Relaxed structures: Fm-3m Li2Te(110) on Fm-3m Na2Se(110)

1 cell of Li2Te(110) on 1 of Na2Se(110), with [1-10] along [1-10]; the film is strained by +3.9% and +3.9% in the plane and −1.7% along its normal. The learned potential PET-MAD placed the film on the substrate, for up to three pairs of terminations. DFT then relaxed up to 6 Å on each side of the interface, with the rest of the substrate held and the rest of the film rigid, and the same atoms of each slab alone.

The interface (16 Li, 16 Na, 8 Se and 8 Te atoms), relaxed in r2SCAN+rVV10:
48
Lattice="4.7628 0 0 0 6.7356 0 0 0 48" pbc="T T F"
Na 0.004 1.824 6.749
Se 2.386 3.365 6.756
Na 0.005 4.904 6.756
Se 4.762 0.001 8.996
Na 2.381 1.697 9.084
Na 2.379 5.037 9.081
Na 0 1.684 11.446
Se 2.381 3.368 11.446
Na 0 5.052 11.446
Se 0 0 13.828
Na 2.381 1.684 13.828
Na 2.381 5.052 13.828
Na 0 1.684 16.209
Se 2.381 3.368 16.209
Na 0 5.052 16.209
Se 0 0 18.59
Na 2.381 1.684 18.59
Na 2.381 5.052 18.59
Se 2.379 3.371 20.934
Na 4.762 1.689 20.967
Na 4.759 5.052 20.972
Na 2.378 1.64 23.273
Na 2.38 5.108 23.269
Se 4.76 0.006 23.395
Li 4.758 1.652 25.562
Li 4.758 5.105 25.561
Te 2.376 3.377 25.707
Te 4.754 0.011 27.853
Li 2.372 1.658 27.896
Li 2.373 5.099 27.894
Li 4.754 1.718 30.129
Te 2.371 3.378 30.128
Li 4.75 5.038 30.126
Te 4.752 0.01 32.38
Li 2.368 1.671 32.378
Li 2.373 5.085 32.381
Li 4.754 1.718 34.634
Te 2.371 3.378 34.633
Li 4.75 5.038 34.631
Te 4.752 0.01 36.886
Li 2.368 1.671 36.884
Li 2.373 5.085 36.886
Li 4.756 1.705 39.135
Li 4.753 5.052 39.134
Te 2.374 3.378 39.163
Li 2.379 1.432 41.146
Li 2.381 5.32 41.15
Te 4.762 0.01 41.325

The strained slab of Fm-3m Li2Te(110) alone (16 Li and 8 Te atoms), relaxed in r2SCAN+rVV10:
24
Lattice="4.7628 0 0 0 6.7356 0 0 0 28.8" pbc="T T F"
Te 2.374 3.379 6.581
Li 4.756 1.953 6.756
Li 4.753 4.801 6.761
Te 4.748 0.011 8.744
Li 2.367 1.685 8.773
Li 2.369 5.074 8.771
Li 4.747 1.718 11.022
Te 2.364 3.378 11.021
Li 4.742 5.039 11.019
Te 4.745 0.01 13.274
Li 2.361 1.671 13.272
Li 2.365 5.086 13.275
Li 4.747 1.718 15.528
Te 2.364 3.378 15.527
Li 4.742 5.039 15.525
Te 4.745 0.01 17.779
Li 2.361 1.671 17.777
Li 2.365 5.086 17.78
Li 4.749 1.705 20.029
Li 4.746 5.052 20.028
Te 2.367 3.379 20.056
Li 2.372 1.433 22.04
Li 2.374 5.321 22.044
Te 4.755 0.01 22.219
